Relaxed structures: R-3m B13C2(01-12) on Fm-3m Cu(100)

3 cells of B13C2(01-12) on 14 of Cu(100), with [01-1-1] along [011]; the film is strained by +4.3% and −2.5% in the plane and −0.1% along its normal. The learned potential PET-MAD placed the film on the substrate, for up to three pairs of terminations. DFT then relaxed up to 6 Å on each side of the interface, with the rest of the substrate held and the rest of the film rigid, and the same atoms of each slab alone.

The strained slab of R-3m B13C2(01-12) alone (117 B and 18 C atoms), relaxed in r2SCAN+rVV10:
135
Lattice="5.0479 0 0 0 17.6675 0 0 0 24" pbc="T T F"
C 4.035 4.649 6.645
C 4.034 10.538 6.647
C 4.034 16.428 6.646
B 3.698 0.164 7.108
B 3.702 3.246 7.109
B 3.7 6.053 7.107
B 3.701 9.135 7.11
B 3.699 11.942 7.109
B 3.701 15.025 7.11
B 0.252 4.649 7.31
B 0.252 10.538 7.312
B 0.252 16.428 7.312
B 4.567 1.701 7.453
B 4.568 7.591 7.453
B 4.567 13.479 7.454
B 1.161 1.708 7.627
B 1.161 7.594 7.627
B 1.161 13.485 7.628
B 2.139 0.212 7.998
B 2.143 3.2 7.998
B 2.141 6.099 7.997
B 2.141 9.087 7.999
B 2.14 11.989 7.998
B 2.142 14.978 7.999
C 1.45 4.649 8.174
C 1.452 10.538 8.174
C 1.451 16.428 8.174
B 3.682 0.798 8.759
B 3.685 2.608 8.757
B 3.683 6.686 8.758
B 3.685 8.497 8.758
B 3.682 12.576 8.759
B 3.685 14.386 8.758
B 2.166 1.706 9.004
B 2.166 7.592 9.004
B 2.166 13.483 9.005
B 0.755 4.649 9.735
B 0.756 10.538 9.734
B 0.755 16.427 9.734
B 4.277 3.731 9.979
B 4.277 5.566 9.98
B 4.277 9.62 9.979
B 4.277 11.455 9.98
B 4.277 15.509 9.979
B 4.277 17.345 9.98
C 1.363 1.704 10.379
C 1.363 7.593 10.379
C 1.363 13.482 10.379
B 0.727 0.243 10.784
B 0.727 3.164 10.783
B 0.727 6.132 10.784
B 0.727 9.053 10.784
B 0.728 12.021 10.784
B 0.727 14.942 10.783
B 2.518 1.703 11.237
B 3.349 4.649 11.201
B 2.518 7.593 11.237
B 3.35 10.538 11.201
B 2.518 13.482 11.237
B 3.35 16.427 11.201
B 1.653 4.649 11.302
B 1.653 10.538 11.302
B 1.653 16.427 11.302
B 4.283 0.255 11.702
B 4.282 3.153 11.701
B 4.283 6.144 11.702
B 4.282 9.042 11.701
B 4.283 12.033 11.702
B 4.282 14.931 11.701
C 3.634 1.703 12.132
C 3.634 7.592 12.132
C 3.634 13.481 12.132
B 0.72 3.714 12.508
B 0.721 5.581 12.507
B 0.72 9.604 12.508
B 0.721 11.47 12.507
B 0.72 15.493 12.508
B 0.721 17.359 12.507
B 4.219 4.648 12.734
B 4.219 10.537 12.734
B 4.219 16.427 12.734
B 2.873 1.703 13.531
B 2.873 7.593 13.531
B 2.873 13.482 13.531
B 1.337 0.767 13.724
B 1.336 2.636 13.717
B 1.337 6.656 13.724
B 1.336 8.525 13.717
B 1.337 12.546 13.724
B 1.336 14.414 13.717
C 3.505 4.646 14.176
C 3.505 10.536 14.176
C 3.505 16.425 14.176
B 2.831 0.208 14.504
B 2.828 3.197 14.499
B 2.831 6.098 14.504
B 2.828 9.086 14.499
B 2.831 11.987 14.504
B 2.828 14.976 14.499
B 0.404 1.704 14.971
B 3.781 1.71 15.028
B 0.404 7.594 14.971
B 3.781 7.599 15.028
B 0.404 13.483 14.971
B 3.781 13.488 15.028
B 1.35 0.21 15.441
B 1.361 3.199 15.434
B 4.324 4.59 15.419
B 1.35 6.099 15.441
B 1.361 9.088 15.434
B 4.324 10.479 15.419
B 1.35 11.989 15.441
B 1.361 14.977 15.434
B 4.324 16.369 15.419
C 0.783 4.665 15.889
C 0.783 10.554 15.889
C 0.783 16.443 15.889
B 2.85 0.82 16.266
B 1.406 1.72 16.324
B 2.844 2.62 16.282
B 2.85 6.709 16.266
B 1.406 7.609 16.324
B 2.844 8.51 16.282
B 2.85 12.598 16.266
B 1.406 13.498 16.324
B 2.844 14.399 16.282
B 5.012 4.301 17.035
B 5.012 10.19 17.035
B 5.012 16.079 17.035
B 3.222 5.332 17.065
B 3.222 11.221 17.065
B 3.222 17.11 17.065
B 3.542 3.828 17.247
B 3.542 9.717 17.247
B 3.542 15.606 17.247
